Relaxed structures from a DFT study of N on C's site at the C core of the basal 90° Shockley partial in SiC (P63mc)

They can include metastable forms and reference structures, such as a clean host or a free molecule. Learned potentials proposed many of the starting structures, and made any amorphous part.

The defect in the dipole's cell (C447NSi448, charge -1), relaxed in r2SCAN:
896
Lattice="19.5527 -20.1928 -1.5565 17.7566 20.1928 1.5522 0 0 12.3107" pbc="T T T"
Si 8.976 -2.375 -0.16
C 17.574 -17.966 -0.024
Si 19.368 -17.344 -0.023
C 19.452 -15.449 -0.021
Si 15.937 -14.796 -0.018
Si 21.242 -14.825 -0.022
C 15.969 -12.906 -0.015
C 21.282 -12.92 -0.019
Si 14.205 -12.276 -0.013
Si 19.512 -12.289 -0.017
Si 24.852 -12.314 -0.022
C 14.205 -10.404 -0.011
C 19.521 -10.396 -0.013
C 24.866 -10.4 -0.016
Si 12.43 -9.792 -0.012
Si 17.743 -9.766 -0.011
Si 23.085 -9.757 -0.014
Si 28.432 -9.766 -0.016
C 12.416 -7.922 -0.015
C 17.723 -7.874 -0.007
C 23.077 -7.845 -0.009
C 28.442 -7.834 -0.009
Si 8.882 -7.334 -0.024
Si 14.174 -7.284 -0.007
Si 19.491 -7.241 -0.007
Si 24.859 -7.2 -0.009
Si 30.235 -7.209 -0.018
C 8.888 -5.481 -0.043
C 14.136 -5.409 -0.002
C 19.439 -5.351 -0.003
C 24.83 -5.287 -0.003
C 30.261 -5.291 -0.023
Si 10.65 -4.884 -0.007
Si 5.416 -4.788 -0.025
Si 15.877 -4.749 0
Si 21.203 -4.706 -0.006
Si 32.082 -4.691 -0.016
Si 26.619 -4.62 0.03
C 10.658 -3.06 0.009
C 5.494 -2.914 -0.029
C 15.779 -2.858 0.008
C 21.089 -2.811 -0.007
C 32.162 -2.785 -0.023
Si 13.991 -2.254 0.015
Si 3.785 -2.224 -0.017
Si 19.268 -2.197 0.001
Si 24.642 -2.116 0.013
Si 30.375 -2.109 -0.033
C 13.778 -0.369 0.037
C 3.945 -0.333 -0.018
C 19.058 -0.312 0.004
C 36.002 -0.304 -0.019
Si 5.787 0.255 0.028
Si 17.24 0.31 0.021
C 26.564 -2.685 0.09
Si 11.964 0.218 0.096
Si 27.167 0.538 0.37
C 8.113 -2.939 1.431
Si 9.251 0.121 1.35
Si 25.077 0.536 1.405
C 20.226 -17.978 1.518
C 22.116 -15.464 1.517
C 16.803 -15.433 1.519
Si 23.918 -14.853 1.513
Si 18.582 -14.809 1.517
C 13.324 -12.883 1.526
C 18.622 -12.912 1.521
C 23.951 -12.938 1.518
Si 16.856 -12.282 1.523
Si 22.178 -12.296 1.52
C 11.549 -10.411 1.528
C 16.86 -10.399 1.526
C 22.191 -10.394 1.524
C 27.539 -10.412 1.523
Si 9.772 -9.802 1.526
Si 15.085 -9.777 1.528
Si 20.409 -9.762 1.527
Si 25.761 -9.757 1.524
C 9.767 -7.938 1.516
C 15.066 -7.896 1.531
C 20.393 -7.862 1.531
C 25.763 -7.833 1.529
Si 11.535 -7.329 1.53
Si 16.826 -7.257 1.533
Si 22.168 -7.226 1.53
Si 27.55 -7.191 1.534
C 11.521 -5.476 1.535
C 6.275 -5.428 1.512
C 16.776 -5.373 1.538
C 22.121 -5.331 1.533
C 27.557 -5.269 1.546
Si 8.045 -4.818 1.484
Si 13.249 -4.79 1.538
Si 18.529 -4.726 1.536
Si 23.893 -4.676 1.534
Si 29.385 -4.658 1.53
C 2.893 -2.861 1.525
C 18.415 -2.833 1.54
C 23.777 -2.781 1.537
C 29.454 -2.76 1.529
Si 11.41 -2.314 1.544
Si 6.399 -2.237 1.486
Si 16.61 -2.217 1.55
Si 21.939 -2.174 1.536
Si 33.117 -2.175 1.52
C 6.575 -0.42 1.483
C 1.331 -0.314 1.534
C 21.693 -0.292 1.534
C 33.356 -0.282 1.493
Si 3.145 0.3 1.534
Si 19.892 0.329 1.546
Si 35.158 0.335 1.513
Si 29.923 0.394 1.52
C 8.923 2.04 1.465
C 3.344 2.196 1.53
C 19.723 2.221 1.547
Si 10.724 2.712 1.537
Si 5.175 2.796 1.52
Si 21.466 2.867 1.543
Si 31.855 2.893 1.538
C 10.673 4.633 1.539
C 5.241 4.701 1.526
C 16.064 4.709 1.547
C 21.394 4.752 1.547
C 31.918 4.779 1.538
Si 7.053 5.295 1.514
Si 12.456 5.298 1.546
Si 17.833 5.354 1.546
Si 28.423 5.459 1.546
C 7.076 7.224 1.529
C 12.438 7.216 1.544
C 17.796 7.251 1.544
C 23.118 7.286 1.548
C 28.424 7.323 1.542
Si 10.65 7.845 1.54
Si 16.01 7.867 1.545
Si 21.341 7.893 1.545
Si 26.649 7.92 1.549
C 10.657 9.767 1.542
C 16.007 9.763 1.543
C 21.331 9.771 1.543
C 26.643 9.78 1.541
Si 14.229 10.399 1.543
Si 19.56 10.401 1.542
Si 24.868 10.393 1.541
C 14.252 12.306 1.544
C 19.576 12.291 1.54
C 24.868 12.26 1.535
Si 16.042 12.93 1.543
Si 21.352 12.91 1.537
C 16.097 14.824 1.542
C 21.395 14.789 1.535
Si 17.896 15.453 1.54
C 18.004 17.348 1.541
Si 16.256 17.994 1.541
C 13.183 -2.904 1.551
Si 27.661 -2.094 1.605
C 11.145 -0.439 1.592
C 16.39 -0.333 1.567
Si 14.558 0.277 1.596
C 14.376 2.172 1.562
C 30.079 2.288 1.554
C 24.908 2.388 1.552
Si 16.146 2.817 1.554
Si 26.659 2.993 1.601
C 26.662 4.848 1.573
Si 23.145 5.407 1.552
C 28.153 -0.24 1.735
N 8.898 -0.602 2.925
Si 8.887 -7.327 3.05
C 8.894 -5.468 3.032
C 5.527 -2.899 3.045
Si 8.923 -2.337 2.993
Si 24.683 -2.119 3.045
C 24.409 -0.236 3.002
C 30.816 -0.25 3.01
Si 5.842 0.244 3.015
Si 32.56 0.36 3.044
C 6.068 2.148 3.045
Si 7.928 2.705 2.993
C 7.952 4.635 3.037
C 17.569 -17.964 3.054
Si 19.363 -17.341 3.054
C 19.448 -15.447 3.056
Si 15.947 -14.782 3.06
Si 21.239 -14.823 3.054
C 15.975 -12.898 3.063
C 21.28 -12.919 3.058
Si 14.208 -12.278 3.066
Si 19.51 -12.288 3.061
Si 24.854 -12.314 3.055
C 14.208 -10.407 3.068
C 19.52 -10.396 3.065
C 24.867 -10.4 3.062
Si 12.433 -9.796 3.067
Si 17.742 -9.767 3.067
Si 23.085 -9.757 3.064
Si 28.433 -9.764 3.064
C 12.422 -7.931 3.066
C 17.721 -7.875 3.071
C 23.077 -7.845 3.068
C 28.442 -7.833 3.073
Si 14.176 -7.285 3.069
Si 19.49 -7.242 3.071
Si 24.86 -7.201 3.068
Si 30.235 -7.209 3.074
C 14.139 -5.411 3.074
C 19.437 -5.353 3.075
C 24.833 -5.29 3.07
C 30.263 -5.291 3.081
Si 5.429 -4.777 3.051
Si 10.647 -4.848 3.065
Si 15.877 -4.747 3.078
Si 21.201 -4.708 3.073
Si 32.089 -4.699 3.069
Si 26.622 -4.622 3.075
C 10.643 -2.988 3.087
C 15.776 -2.856 3.088
C 21.082 -2.816 3.074
C 32.181 -2.804 3.072
C 26.572 -2.689 3.077
Si 13.982 -2.251 3.099
Si 3.808 -2.225 3.057
Si 19.264 -2.199 3.08
Si 30.412 -2.113 3.065
C 3.996 -0.335 3.074
C 19.045 -0.315 3.078
C 35.995 -0.302 3.064
Si 0.501 0.322 3.076
Si 17.243 0.309 3.094
Si 22.552 0.361 3.052
C 11.652 2.099 3.104
C 17.068 2.203 3.09
C 22.352 2.248 3.084
C 32.706 2.254 3.069
C 27.523 2.377 3.147
Si 2.486 2.829 3.073
Si 13.44 2.766 3.101
Si 18.821 2.843 3.084
Si 24.068 2.932 3.102
Si 34.482 2.87 3.066
Si 29.274 2.999 3.089
C 13.37 4.671 3.087
C 18.739 4.731 3.084
C 24.028 4.803 3.101
C 29.297 4.851 3.08
Si 9.754 5.266 3.072
Si 15.15 5.328 3.086
Si 20.498 5.376 3.084
Si 25.78 5.448 3.107
Si 31.068 5.436 3.078
C 9.757 7.201 3.079
C 15.119 7.234 3.084
C 20.462 7.265 3.083
C 25.768 7.314 3.091
Si 7.977 7.856 3.071
Si 13.329 7.853 3.083
Si 18.682 7.881 3.082
Si 23.993 7.91 3.086
Si 29.309 7.92 3.082
C 13.331 9.762 3.083
C 18.673 9.768 3.081
C 23.985 9.776 3.08
Si 11.552 10.414 3.081
Si 16.899 10.4 3.081
Si 22.215 10.403 3.08
C 11.569 12.34 3.083
C 16.922 12.298 3.081
C 22.226 12.284 3.076
Si 13.367 12.949 3.081
Si 18.704 12.924 3.079
Si 24 12.894 3.072
C 13.412 14.849 3.081
C 18.758 14.812 3.078
Si 20.547 15.441 3.075
Si 15.224 15.467 3.08
C 15.327 17.365 3.079
Si 18.915 17.984 3.081
C 13.694 -0.374 3.155
Si 11.785 0.189 3.202
Si 27.873 0.564 3.441
Si 8.438 0.173 4.392
C 8.094 -2.99 4.529
Si 29.967 0.539 4.468
C 8.803 2.06 4.523
C 20.225 -17.976 4.589
Si 22.035 -17.359 4.588
C 22.114 -15.461 4.59
C 16.8 -15.434 4.598
Si 23.917 -14.85 4.586
Si 18.581 -14.809 4.596
C 13.321 -12.89 4.605
C 18.621 -12.912 4.6
C 23.951 -12.937 4.592
Si 16.856 -12.282 4.603
Si 22.177 -12.295 4.596
C 11.55 -10.411 4.606
C 16.86 -10.398 4.606
C 22.191 -10.393 4.602
C 27.538 -10.412 4.6
Si 9.774 -9.805 4.601
Si 15.085 -9.776 4.607
Si 20.409 -9.761 4.604
Si 25.761 -9.756 4.601
C 9.769 -7.943 4.588
C 15.065 -7.893 4.61
C 20.394 -7.86 4.608
C 25.761 -7.831 4.607
Si 11.535 -7.329 4.6
Si 16.825 -7.257 4.611
Si 22.171 -7.223 4.608
Si 27.545 -7.181 4.612
C 11.522 -5.474 4.602
C 6.27 -5.443 4.589
C 16.776 -5.373 4.616
C 22.127 -5.325 4.61
C 27.535 -5.245 4.624
Si 8.039 -4.851 4.569
Si 13.257 -4.802 4.618
Si 18.528 -4.726 4.615
Si 23.904 -4.669 4.607
Si 29.339 -4.607 4.606
C 2.901 -2.857 4.599
C 13.202 -2.924 4.637
C 18.415 -2.834 4.619
C 23.81 -2.766 4.6
C 29.336 -2.632 4.601
Si 6.408 -2.273 4.582
Si 16.613 -2.218 4.627
Si 21.95 -2.172 4.606
Si 33.127 -2.176 4.601
C 6.64 -0.382 4.619
C 1.363 -0.314 4.618
C 16.405 -0.333 4.634
C 21.693 -0.292 4.583
C 33.356 -0.283 4.598
Si 3.197 0.3 4.625
Si 19.89 0.328 4.607
Si 35.155 0.337 4.604
Si 25.117 0.388 4.601
C 3.365 2.193 4.614
C 14.394 2.175 4.635
C 19.718 2.221 4.622
C 24.955 2.286 4.633
C 30.137 2.39 4.617
Si 10.682 2.671 4.615
Si 5.203 2.776 4.603
Si 16.155 2.821 4.629
Si 21.459 2.867 4.62
Si 31.888 2.936 4.611
C 10.654 4.612 4.62
C 5.253 4.688 4.607
C 16.069 4.712 4.624
C 21.391 4.753 4.623
C 26.66 4.835 4.648
C 31.937 4.808 4.614
Si 7.061 5.288 4.591
Si 12.448 5.287 4.623
Si 17.836 5.356 4.623
Si 23.138 5.42 4.628
Si 28.423 5.448 4.629
C 7.079 7.219 4.607
C 12.434 7.21 4.621
C 17.798 7.252 4.621
C 23.114 7.294 4.624
C 28.424 7.316 4.623
Si 10.65 7.848 4.617
Si 16.011 7.868 4.621
Si 21.339 7.897 4.621
Si 26.65 7.918 4.627
C 10.657 9.769 4.619
C 16.007 9.764 4.62
C 21.33 9.774 4.618
C 26.644 9.778 4.618
Si 14.229 10.402 4.62
Si 19.56 10.403 4.619
Si 24.87 10.395 4.617
C 14.252 12.31 4.62
C 19.578 12.294 4.617
C 24.872 12.265 4.61
Si 16.043 12.931 4.619
Si 21.356 12.915 4.615
C 16.098 14.825 4.618
C 21.404 14.796 4.612
Si 17.897 15.455 4.617
C 18.005 17.351 4.619
Si 16.255 17.995 4.619
Si 11.434 -2.379 4.66
Si 27.38 -2.065 4.672
Si 14.589 0.28 4.653
Si 26.666 2.974 4.675
C 26.892 -0.233 4.798
C 11.04 -0.553 4.897
C 9.506 -0.558 5.657
Si 8.991 -2.386 6.025
C 17.572 -17.965 6.128
Si 19.364 -17.341 6.128
C 19.45 -15.447 6.132
Si 15.937 -14.796 6.137
Si 21.239 -14.821 6.13
C 15.969 -12.906 6.14
C 21.281 -12.918 6.135
Si 14.205 -12.276 6.142
Si 19.511 -12.288 6.138
Si 24.852 -12.311 6.131
C 14.206 -10.405 6.145
C 19.52 -10.395 6.142
C 24.865 -10.398 6.139
Si 12.43 -9.793 6.146
Si 17.743 -9.766 6.145
Si 23.084 -9.756 6.141
Si 28.432 -9.765 6.14
C 12.417 -7.923 6.146
C 17.722 -7.874 6.149
C 23.077 -7.845 6.146
C 28.442 -7.834 6.146
Si 8.887 -7.35 6.125
Si 19.491 -7.241 6.148
Si 24.859 -7.199 6.147
Si 30.235 -7.209 6.137
C 8.897 -5.504 6.105
C 30.261 -5.291 6.132
Si 5.42 -4.797 6.125
Si 21.203 -4.706 6.149
Si 32.082 -4.692 6.139
C 5.508 -2.911 6.116
C 21.088 -2.811 6.148
C 32.161 -2.785 6.131
Si 3.803 -2.231 6.142
Si 30.374 -2.109 6.122
C 24.232 -0.261 6.105
C 36.007 -0.303 6.134
C 30.637 -0.217 6.074
Si 0.499 0.323 6.142
Si 22.488 0.352 6.132
Si 32.491 0.37 6.115
C 32.693 2.256 6.147
Si 7.955 2.71 6.102
Si 34.476 2.868 6.147
C 7.958 4.638 6.131
Si 7.977 7.858 6.148
Si 23.997 12.883 6.149
Si 14.174 -7.285 6.151
C 14.138 -5.41 6.16
C 19.439 -5.351 6.152
C 24.83 -5.286 6.152
Si 10.654 -4.894 6.153
Si 15.879 -4.75 6.159
Si 26.619 -4.62 6.186
C 10.668 -3.068 6.178
C 15.784 -2.859 6.17
C 26.564 -2.684 6.246
Si 13.999 -2.256 6.179
Si 19.267 -2.198 6.156
Si 24.642 -2.115 6.168
C 13.796 -0.369 6.205
C 4.064 -0.341 6.189
C 19.057 -0.312 6.159
Si 5.949 0.243 6.22
Si 17.239 0.31 6.175
C 6.098 2.142 6.164
C 11.69 2.114 6.163
C 17.066 2.203 6.171
C 22.343 2.247 6.154
C 27.511 2.355 6.226
Si 13.462 2.788 6.167
Si 18.821 2.841 6.164
Si 24.062 2.936 6.156
Si 29.265 2.947 6.172
C 13.38 4.684 6.163
C 18.739 4.73 6.162
C 24.026 4.805 6.159
C 29.291 4.82 6.166
Si 9.758 5.275 6.151
Si 15.157 5.335 6.162
Si 20.498 5.375 6.162
Si 25.78 5.445 6.18
Si 31.061 5.425 6.156
C 9.758 7.206 6.155
C 15.123 7.238 6.16
C 20.463 7.265 6.16
C 25.768 7.312 6.168
Si 13.332 7.855 6.158
Si 18.682 7.881 6.16
Si 23.993 7.909 6.163
Si 29.309 7.92 6.16
C 13.333 9.762 6.158
C 18.673 9.768 6.158
C 23.985 9.775 6.156
Si 11.555 10.41 6.159
Si 16.899 10.4 6.158
Si 22.214 10.4 6.156
C 11.575 12.329 6.161
C 16.922 12.299 6.158
C 22.223 12.28 6.153
Si 13.37 12.946 6.161
Si 18.705 12.924 6.156
C 13.418 14.846 6.162
C 18.76 14.813 6.154
Si 20.55 15.442 6.15
Si 15.227 15.466 6.158
C 15.333 17.363 6.158
Si 18.922 17.984 6.157
Si 11.999 0.219 6.267
Si 27.167 0.538 6.525
Si 9.429 0.199 7.426
C 8.076 -3.035 7.547
Si 8.034 -4.878 7.626
C 33.353 -0.282 7.645
Si 25.077 0.536 7.56
C 8.969 2.093 7.593
C 20.219 -17.977 7.666
Si 22.029 -17.358 7.665
C 22.113 -15.46 7.668
C 16.803 -15.433 7.674
Si 18.582 -14.809 7.672
Si 23.915 -14.847 7.664
C 13.324 -12.884 7.682
C 18.622 -12.912 7.676
C 23.95 -12.935 7.67
Si 16.856 -12.282 7.678
Si 22.177 -12.295 7.674
C 11.549 -10.413 7.685
C 16.86 -10.399 7.682
C 22.19 -10.393 7.679
C 27.539 -10.412 7.678
Si 9.773 -9.805 7.682
Si 15.085 -9.778 7.685
Si 20.409 -9.762 7.682
Si 25.76 -9.757 7.679
C 9.767 -7.942 7.673
C 15.066 -7.896 7.688
C 20.393 -7.862 7.686
C 25.763 -7.833 7.684
Si 11.533 -7.327 7.69
Si 16.826 -7.257 7.689
Si 22.168 -7.226 7.685
Si 27.549 -7.19 7.689
C 6.26 -5.452 7.667
C 11.517 -5.47 7.701
C 16.778 -5.373 7.695
C 22.121 -5.331 7.689
C 27.557 -5.269 7.701
Si 13.247 -4.789 7.698
Si 18.53 -4.726 7.693
Si 23.893 -4.676 7.69
Si 29.385 -4.658 7.685
C 2.891 -2.867 7.674
C 13.178 -2.9 7.716
C 18.418 -2.833 7.697
C 23.777 -2.781 7.692
C 29.453 -2.76 7.685
Si 6.38 -2.351 7.671
Si 11.406 -2.313 7.711
Si 16.615 -2.217 7.709
Si 21.94 -2.174 7.691
Si 33.116 -2.175 7.673
C 1.338 -0.315 7.679
C 16.398 -0.332 7.726
C 21.693 -0.292 7.689
Si 3.15 0.304 7.684
Si 19.892 0.329 7.701
Si 35.153 0.336 7.662
Si 29.923 0.394 7.675
C 3.346 2.198 7.682
C 14.382 2.176 7.72
C 19.723 2.222 7.702
C 30.079 2.288 7.71
C 24.908 2.388 7.708
Si 5.178 2.796 7.678
Si 10.751 2.752 7.69
Si 16.151 2.82 7.71
Si 21.466 2.867 7.698
Si 31.855 2.893 7.693
C 5.244 4.699 7.679
C 10.687 4.657 7.695
C 16.066 4.712 7.703
C 21.394 4.752 7.702
C 26.662 4.848 7.728
C 31.918 4.779 7.694
Si 7.054 5.301 7.666
Si 12.467 5.311 7.702
Si 17.835 5.356 7.701
Si 23.145 5.407 7.707
Si 28.424 5.459 7.702
C 7.076 7.227 7.683
C 12.443 7.224 7.699
C 17.798 7.252 7.699
C 23.118 7.286 7.702
C 28.424 7.322 7.698
Si 10.652 7.849 7.696
Si 16.011 7.869 7.7
Si 21.341 7.892 7.699
Si 26.65 7.919 7.704
C 10.657 9.769 7.698
C 16.007 9.764 7.698
C 21.33 9.77 7.695
C 26.644 9.779 7.696
Si 14.229 10.4 7.699
Si 19.56 10.401 7.696
Si 24.868 10.39 7.694
C 14.253 12.307 7.699
C 19.576 12.291 7.694
C 24.868 12.257 7.688
Si 16.043 12.93 7.697
Si 21.353 12.908 7.692
C 16.098 14.824 7.696
C 21.398 14.789 7.688
Si 17.897 15.452 7.693
C 18.006 17.348 7.693
Si 16.258 17.995 7.694
Si 27.661 -2.094 7.761
C 11.183 -0.424 7.801
Si 14.574 0.283 7.758
Si 26.659 2.993 7.757
C 6.754 -0.518 7.878
C 28.153 -0.24 7.891
C 8.278 -0.531 8.657
Si 8.807 -2.357 9.09
Si 7.935 2.71 9.14
C 17.569 -17.965 9.209
Si 19.362 -17.342 9.208
C 19.448 -15.448 9.211
Si 15.948 -14.783 9.216
Si 21.239 -14.822 9.209
C 15.976 -12.899 9.219
C 21.28 -12.919 9.213
Si 14.208 -12.278 9.222
Si 19.51 -12.288 9.216
Si 24.854 -12.315 9.21
C 14.207 -10.407 9.224
C 19.52 -10.396 9.22
C 24.867 -10.4 9.217
Si 12.432 -9.796 9.223
Si 17.742 -9.768 9.222
Si 23.085 -9.758 9.219
Si 28.432 -9.765 9.22
C 12.421 -7.93 9.223
C 17.722 -7.875 9.227
C 23.077 -7.845 9.223
C 28.442 -7.833 9.229
Si 8.884 -7.336 9.208
Si 14.176 -7.285 9.226
Si 19.491 -7.242 9.226
Si 24.86 -7.201 9.223
Si 30.235 -7.209 9.23
C 8.881 -5.48 9.189
C 14.139 -5.409 9.231
C 19.438 -5.353 9.231
C 24.833 -5.29 9.225
C 30.263 -5.291 9.237
Si 5.412 -4.81 9.214
Si 10.621 -4.832 9.219
Si 15.878 -4.747 9.235
Si 21.202 -4.708 9.228
Si 32.089 -4.699 9.225
Si 26.623 -4.622 9.23
C 5.493 -2.936 9.212
C 10.576 -2.942 9.233
C 15.777 -2.855 9.245
C 21.083 -2.816 9.23
C 32.181 -2.804 9.227
C 26.572 -2.689 9.233
Si 3.783 -2.242 9.214
Si 19.266 -2.199 9.236
Si 24.683 -2.119 9.201
Si 30.412 -2.113 9.221
C 3.954 -0.345 9.224
C 19.049 -0.315 9.235
C 30.816 -0.25 9.165
C 35.984 -0.302 9.209
C 24.409 -0.236 9.157
Si 0.483 0.323 9.216
Si 22.552 0.361 9.207
Si 32.56 0.359 9.199
C 6.057 2.137 9.2
C 17.069 2.205 9.247
C 22.352 2.248 9.239
C 32.706 2.254 9.224
Si 18.822 2.844 9.24
Si 34.482 2.869 9.221
Si 29.274 2.998 9.245
C 7.95 4.638 9.187
C 13.375 4.679 9.244
C 18.739 4.732 9.239
C 29.297 4.851 9.236
Si 9.754 5.272 9.228
Si 15.153 5.333 9.243
Si 20.498 5.376 9.239
Si 31.068 5.435 9.233
C 9.756 7.204 9.234
C 15.121 7.238 9.239
C 20.463 7.265 9.238
C 25.769 7.313 9.247
Si 7.976 7.856 9.227
Si 13.331 7.856 9.24
Si 18.682 7.88 9.237
Si 23.993 7.908 9.241
Si 29.309 7.918 9.238
C 13.331 9.764 9.239
C 18.673 9.767 9.235
C 23.984 9.774 9.235
Si 11.552 10.415 9.237
Si 16.899 10.4 9.237
Si 22.212 10.396 9.234
C 11.569 12.34 9.239
C 16.92 12.298 9.236
C 22.219 12.274 9.231
Si 13.367 12.948 9.237
Si 18.703 12.921 9.234
Si 23.992 12.875 9.227
C 13.412 14.849 9.235
C 18.757 14.81 9.232
Si 20.544 15.433 9.228
Si 15.224 15.466 9.234
C 15.326 17.364 9.231
Si 18.913 17.981 9.23
Si 13.985 -2.248 9.259
C 13.711 -0.367 9.318
Si 5.753 0.243 9.254
Si 17.248 0.311 9.252
C 11.661 2.118 9.264
C 27.523 2.377 9.302
Si 13.449 2.778 9.26
Si 24.068 2.932 9.258
C 24.028 4.803 9.257
Si 25.78 5.447 9.262
Si 11.827 0.217 9.386
Si 27.873 0.564 9.597
Si 8.304 0.2 10.486
Si 29.968 0.539 10.624
C 20.223 -17.979 10.745
Si 22.032 -17.36 10.744
C 22.114 -15.462 10.746
Si 23.915 -14.849 10.742
C 23.95 -12.936 10.748
C 9.766 -7.938 10.75
C 6.257 -5.457 10.75
C 11.512 -5.462 10.749
Si 8.019 -4.857 10.723
C 8.049 -3.002 10.676
C 21.694 -0.292 10.739
C 8.779 2.069 10.678
Si 7.059 5.282 10.748
C 16.802 -15.436 10.754
Si 18.582 -14.811 10.753
C 13.321 -12.89 10.76
C 18.622 -12.914 10.755
Si 16.856 -12.282 10.758
Si 22.177 -12.296 10.752
C 11.548 -10.411 10.761
C 16.86 -10.399 10.762
C 22.191 -10.394 10.757
C 27.538 -10.414 10.755
Si 9.772 -9.802 10.759
Si 15.085 -9.776 10.762
Si 20.41 -9.761 10.76
Si 25.761 -9.757 10.757
C 15.066 -7.894 10.765
C 20.395 -7.86 10.764
C 25.761 -7.832 10.762
Si 11.531 -7.322 10.753
Si 16.826 -7.257 10.766
Si 22.171 -7.224 10.763
Si 27.545 -7.182 10.768
C 16.777 -5.373 10.771
C 22.128 -5.325 10.766
C 27.535 -5.246 10.78
Si 13.25 -4.798 10.77
Si 18.529 -4.726 10.77
Si 23.905 -4.669 10.763
Si 29.34 -4.607 10.762
C 2.885 -2.865 10.754
C 13.183 -2.919 10.782
C 18.416 -2.834 10.774
C 23.811 -2.766 10.756
C 29.336 -2.632 10.757
Si 11.411 -2.361 10.803
Si 6.364 -2.286 10.753
Si 16.616 -2.217 10.782
Si 21.951 -2.172 10.761
Si 33.127 -2.176 10.756
Si 27.38 -2.065 10.828
C 6.539 -0.394 10.792
C 1.317 -0.315 10.755
C 16.411 -0.331 10.791
C 33.355 -0.283 10.753
Si 3.123 0.303 10.765
Si 14.597 0.284 10.815
Si 19.891 0.329 10.764
Si 35.154 0.336 10.759
Si 25.117 0.387 10.756
C 3.344 2.197 10.756
C 14.395 2.178 10.794
C 19.719 2.221 10.778
C 24.955 2.286 10.789
C 30.138 2.39 10.773
Si 10.669 2.671 10.774
Si 5.181 2.793 10.754
Si 16.156 2.823 10.786
Si 21.46 2.867 10.776
Si 31.889 2.935 10.767
Si 26.666 2.974 10.83
C 10.648 4.612 10.774
C 5.244 4.697 10.754
C 16.07 4.713 10.781
C 21.391 4.753 10.778
C 26.66 4.834 10.804
C 31.938 4.808 10.769
Si 12.445 5.287 10.779
Si 17.837 5.357 10.779
Si 23.138 5.42 10.783
Si 28.423 5.448 10.785
C 7.078 7.216 10.763
C 12.433 7.21 10.776
C 17.799 7.252 10.777
C 23.114 7.294 10.78
C 28.424 7.315 10.779
Si 10.649 7.846 10.774
Si 16.012 7.869 10.777
Si 21.339 7.894 10.777
Si 26.65 7.918 10.783
C 10.656 9.768 10.775
C 16.007 9.764 10.776
C 21.328 9.77 10.774
C 26.644 9.777 10.775
Si 14.229 10.401 10.776
Si 19.558 10.4 10.775
Si 24.869 10.39 10.773
C 14.252 12.309 10.776
C 19.573 12.289 10.773
C 24.868 12.259 10.767
Si 16.042 12.93 10.774
Si 21.349 12.904 10.77
C 16.096 14.824 10.773
C 21.39 14.782 10.767
Si 17.894 15.452 10.771
C 18 17.349 10.768
Si 16.25 17.994 10.77
C 11.003 -0.536 11.015
C 26.892 -0.233 10.953
C 9.445 -0.571 11.704
C 30.638 -0.217 12.23
C 24.233 -0.261 12.261
Si 0.491 0.321 12.302
Si 22.488 0.352 12.288
Si 32.494 0.37 12.273
C 11.676 2.113 12.316
C 6.049 2.154 12.295
C 17.066 2.203 12.327
C 22.344 2.247 12.31
C 32.695 2.255 12.304
Si 7.917 2.68 12.265
Si 13.451 2.785 12.323
Si 18.821 2.841 12.32
Si 24.063 2.936 12.311
Si 29.265 2.947 12.328
Si 34.479 2.866 12.303
C 7.949 4.622 12.291
C 13.376 4.681 12.318
C 18.739 4.73 12.318
C 24.026 4.805 12.315
C 29.291 4.819 12.322
Si 9.749 5.263 12.309
Si 15.153 5.333 12.317
Si 20.498 5.375 12.318
Si 25.78 5.445 12.336
Si 31.061 5.425 12.311
C 9.755 7.2 12.312
C 15.121 7.237 12.316
C 20.463 7.265 12.317
C 25.768 7.312 12.323
Si 7.976 7.855 12.304
Si 13.33 7.852 12.315
Si 18.682 7.88 12.317
Si 23.993 7.909 12.319
Si 29.308 7.921 12.315
C 13.333 9.76 12.314
C 18.673 9.767 12.315
C 23.984 9.775 12.313
Si 11.554 10.409 12.314
Si 16.898 10.399 12.315
Si 22.212 10.397 12.313
C 11.575 12.329 12.317
C 16.92 12.298 12.314
C 22.219 12.274 12.309
Si 13.37 12.946 12.317
Si 18.702 12.922 12.312
Si 23.992 12.875 12.307
C 13.418 14.846 12.318
C 18.754 14.81 12.31
Si 20.542 15.436 12.308
Si 15.227 15.465 12.314
C 15.333 17.363 12.313
Si 18.907 17.982 12.309
C 27.511 2.355 12.381
